Relaxed structures: Im-3m Ta(110) on C2/c SrGa4O7(001)

8 cells of Ta(110) on 1 of SrGa4O7(001), with [1-1-2] along [1-10]; the film is strained by +2.1% and −1.1% in the plane and −0.7% along its normal. The learned potential PET-MAD placed the film on the substrate, for up to three pairs of terminations. DFT then relaxed up to 6 Å on each side of the interface, with the rest of the substrate held and the rest of the film rigid, and the same atoms of each slab alone.

The interface (Ga28O49Sr7Ta40), relaxed in r2SCAN+rVV10:
124
Lattice="8.1554 0 0 2.9508 7.6028 0 0 0 43.2" pbc="T T F"
O 0.523 1.129 6.998
O 6.069 3.232 7.217
O 4.337 5.759 7.301
O 9.598 6.883 7.579
Ga 3.28 7.075 7.746
Sr 5.221 1.294 7.828
Ga 1.445 2.208 7.975
Ga 5.489 4.641 8.08
Ga 8.845 5.499 8.39
O 9.634 3.9 8.456
O 7.049 5.666 8.738
O 2.806 1.517 9.006
O 3.468 7.36 9.715
O 4.863 4.146 9.803
O 6.196 1.445 10.089
Ga 2.104 0.477 10.373
O 9.13 5.996 10.374
Ga 7.239 5.741 10.593
Ga 7.1 0.005 10.663
Sr 2.636 3.819 10.662
Ga 5.755 3.009 10.899
O 6.227 7.035 11.281
O 7.158 4.127 11.513
O 1.694 1.714 11.695
O 4.652 2.656 12.327
O 7.431 0.219 12.521
O 3.005 4.928 12.805
Ga 0.603 1.399 13.115
Sr 3.845 0.538 13.386
Ga 7.419 4.404 13.351
O 8.235 6.038 13.386
Ga 10.054 6.207 13.422
Ga 4.214 3.872 13.658
O 8.211 2.909 13.968
O 5.795 4.682 14.252
O 1.578 0.551 14.445
O 3.522 2.94 15.073
O 10.411 6.412 15.267
O 5.044 0.582 15.551
Ga 3.836 7.222 15.861
Sr 1.255 2.953 16.133
Ga 6.152 4.886 16.097
O 7.971 5.056 16.133
Ga 8.787 6.69 16.168
Ga 4.497 2.092 16.404
O 5.045 6.165 16.714
O 5.824 3.272 16.998
O 0.447 0.835 17.192
O 3.377 1.783 17.82
O 9.107 6.949 18.013
O 1.73 4.056 18.297
Ga 7.483 0.527 18.607
Ga 6.144 3.531 18.843
O 6.96 5.165 18.879
Ga 8.779 5.335 18.914
Sr 5.521 7.268 18.879
Ga 2.939 2.999 19.15
O 6.936 2.036 19.46
O 4.52 3.809 19.744
O 3.254 7.281 19.938
O 2.265 2.077 20.559
O 9.114 5.586 20.76
O 6.615 7.271 21.173
Ga 2.556 6.347 21.343
Ga 4.877 3.997 21.545
Sr 8.142 2.138 21.68
O 6.662 4.23 21.666
Ga 7.538 5.821 21.755
Ga 3.216 1.271 21.919
O 3.73 5.227 22.172
O 4.618 2.396 22.49
O 10.387 7.531 22.733
O 2.04 1.077 23.292
O 7.913 6.121 23.573
O 8.564 3.307 23.748
Sr 4.573 6.453 24.05
Ga 9.282 7.246 24.149
Ga 4.828 2.731 24.323
O 5.773 4.277 24.717
Ga 1.429 2.13 24.761
Ga 7.783 4.589 24.808
O 5.796 1.256 24.895
O 3.193 3.14 25.095
O 10.383 6.611 25.598
Ta 5.87 4.28 26.87
Ta 0.328 0.402 27.02
Ta 5.747 1.411 26.959
Ta 3.076 2.342 27.004
Ta 3.157 5.167 27.035
Ta 8.657 6.109 27.058
Ta 8.515 3.292 27.213
Ta 5.943 7.083 27.219
Ta 4.477 3.289 29.337
Ta 10.026 7.096 29.343
Ta 4.382 0.452 29.373
Ta 1.676 1.368 29.373
Ta 7.151 2.353 29.381
Ta 1.784 4.224 29.372
Ta 7.246 5.209 29.361
Ta 4.548 6.128 29.365
Ta 0.302 0.443 31.657
Ta 5.768 1.394 31.657
Ta 3.078 2.344 31.657
Ta 8.544 3.294 31.657
Ta 5.855 4.245 31.657
Ta 3.165 5.195 31.657
Ta 8.631 6.145 31.657
Ta 5.942 7.096 31.657
Ta 4.379 0.444 34.007
Ta 1.689 1.394 34.007
Ta 7.155 2.345 34.007
Ta 4.466 3.295 34.007
Ta 1.776 4.245 34.007
Ta 7.242 5.196 34.007
Ta 4.553 6.146 34.007
Ta 10.019 7.097 34.007
Ta 0.3 0.441 36.191
Ta 5.766 1.391 36.191
Ta 3.077 2.341 36.191
Ta 8.543 3.292 36.191
Ta 5.853 4.242 36.191
Ta 3.164 5.192 36.191
Ta 8.63 6.143 36.191
Ta 5.94 7.093 36.191

The strained slab of Im-3m Ta(110) alone (Ta40), relaxed in r2SCAN+rVV10:
40
Lattice="8.1554 0 0 2.9508 7.6028 0 0 0 22.4" pbc="T T F"
Ta 0.309 0.436 6.658
Ta 5.775 1.386 6.658
Ta 3.085 2.336 6.658
Ta 8.551 3.287 6.658
Ta 5.862 4.237 6.658
Ta 3.173 5.187 6.658
Ta 8.638 6.138 6.658
Ta 5.949 7.088 6.658
Ta 4.387 0.435 8.9
Ta 1.697 1.386 8.9
Ta 7.163 2.336 8.9
Ta 4.474 3.286 8.9
Ta 1.784 4.237 8.9
Ta 7.25 5.187 8.9
Ta 4.561 6.137 8.9
Ta 10.027 7.088 8.9
Ta 0.309 0.435 11.201
Ta 5.775 1.386 11.201
Ta 3.086 2.336 11.201
Ta 8.552 3.286 11.201
Ta 5.862 4.237 11.201
Ta 3.173 5.187 11.201
Ta 8.639 6.137 11.201
Ta 5.949 7.088 11.201
Ta 4.386 0.436 13.551
Ta 1.697 1.386 13.551
Ta 7.163 2.337 13.551
Ta 4.473 3.287 13.551
Ta 1.784 4.238 13.551
Ta 7.25 5.188 13.551
Ta 4.56 6.138 13.551
Ta 10.026 7.088 13.551
Ta 0.308 0.433 15.734
Ta 5.774 1.383 15.734
Ta 3.084 2.333 15.734
Ta 8.55 3.284 15.734
Ta 5.861 4.234 15.734
Ta 3.171 5.184 15.734
Ta 8.637 6.135 15.734
Ta 5.948 7.085 15.734
